Relaxed structures: P63/mcm Zr5Al3C(10-10) on F-43m InP(110)

1 cell of Zr5Al3C(10-10) on 2 of InP(110), with [0001] along [001]; the film is strained by +4.8% and +0.3% in the plane and −1.7% along its normal. The learned potential PET-MAD placed the film on the substrate, for up to three pairs of terminations. DFT then relaxed up to 6 Å on each side of the interface, with the rest of the substrate held and the rest of the film rigid, and the same atoms of each slab alone.

The interface (12 Al, 4 C, 22 In, 22 P and 20 Zr atoms), relaxed in r2SCAN+rVV10:
80
Lattice="0 5.886 0 -8.3241 0 0 0 0 50.4" pbc="T T F"
P -6.245 4.235 7.523
P -2.083 4.235 7.523
In -4.165 5.468 8.183
In -0.003 5.468 8.183
In -6.24 2.93 9.743
In -2.079 2.93 9.743
P -8.322 1.466 9.843
P -4.16 1.466 9.843
P -6.242 4.383 11.877
P -2.08 4.383 11.877
In -8.322 5.865 11.937
In -4.16 5.865 11.937
P -4.162 1.472 13.983
P 0 1.472 13.983
In -6.243 2.943 13.983
In -2.081 2.943 13.983
In -4.162 0 16.064
In 0 0 16.064
P -6.243 4.415 16.064
P -2.081 4.415 16.064
P -4.162 1.472 18.145
P 0 1.472 18.145
In -6.243 2.943 18.145
In -2.081 2.943 18.145
In -4.162 0 20.226
In 0 0 20.226
P -6.243 4.415 20.226
P -2.081 4.415 20.226
P -4.162 1.472 22.307
P 0 1.472 22.307
In -6.243 2.943 22.307
In -2.081 2.943 22.307
P -6.253 4.465 24.331
In -4.121 5.825 24.32
In -0.038 5.862 24.359
P -2.069 4.338 24.516
P -4.212 1.54 26.257
P -8.266 1.469 26.401
In -6.267 3.037 26.413
In -2.064 2.851 26.69
In -4.362 0.352 28.422
In -7.938 0.489 28.677
P -6.15 4.236 28.707
P -2.145 2.956 29.288
Al -6.162 2.229 30.104
Al -1.537 5.197 30.13
Zr -4.12 4.146 30.529
Zr -3.599 1.22 31.021
Zr -0.585 2.55 31.436
Zr -7.129 5.469 31.427
C -7.973 1.118 32.971
Zr -6.139 2.601 33.001
C -7.997 4.064 32.994
Al -4.693 5.436 33.043
Zr -1.53 5.594 32.993
Al -3.035 2.949 33.061
Zr -0.594 2.643 34.578
Zr -7.109 5.562 34.593
Zr -3.84 1.188 35.258
Zr -3.841 4.129 35.462
Al -6.314 2.578 35.873
Al -1.373 5.679 35.871
Al -2.15 2.579 37.215
Al -5.533 5.681 37.217
Zr -8.003 4.132 37.625
Zr -8.004 1.188 37.83
Zr -4.752 2.665 38.485
Zr -2.932 5.594 38.485
C -3.844 1.187 40.05
Zr -1.987 2.647 40.076
Al -7.194 2.836 40.053
C -3.844 4.131 40.062
Al -0.495 5.426 40.051
Zr -5.703 5.611 40.078
Zr -4.765 2.664 41.598
Zr -2.919 5.599 41.598
Zr -8.003 1.188 42.192
Zr -8.001 4.135 42.462
Al -2.129 2.584 42.908
Al -5.552 5.695 42.91

The strained slab of P63/mcm Zr5Al3C(10-10) alone (12 Al, 4 C and 20 Zr atoms), relaxed in r2SCAN+rVV10:
36
Lattice="0 5.886 0 -8.3241 0 0 0 0 25.92" pbc="T T F"
Al -6.269 2.583 6.569
Al -1.403 5.646 6.568
Zr -3.837 4.115 6.982
Zr -3.835 1.172 7.273
Zr -0.588 2.65 7.885
Zr -7.083 5.58 7.886
C -7.998 1.173 9.416
Zr -6.147 2.61 9.426
Al -3.018 2.81 9.438
C -7.998 4.116 9.415
Al -4.654 5.421 9.44
Zr -1.524 5.622 9.425
Zr -0.581 2.66 11.017
Zr -7.092 5.572 11.017
Zr -3.834 1.174 11.674
Zr -3.835 4.115 11.879
Al -6.308 2.563 12.289
Al -1.367 5.665 12.287
Al -2.144 2.564 13.631
Al -5.527 5.666 13.634
Zr -7.997 4.118 14.041
Zr -7.998 1.174 14.247
Zr -4.745 2.65 14.902
Zr -2.926 5.579 14.901
C -3.838 1.172 16.467
Zr -1.981 2.632 16.492
Al -7.188 2.821 16.469
C -3.837 4.117 16.478
Al -0.488 5.412 16.468
Zr -5.697 5.596 16.494
Zr -4.759 2.65 18.015
Zr -2.913 5.585 18.014
Zr -7.997 1.174 18.608
Zr -7.995 4.12 18.879
Al -2.123 2.569 19.325
Al -5.546 5.68 19.326
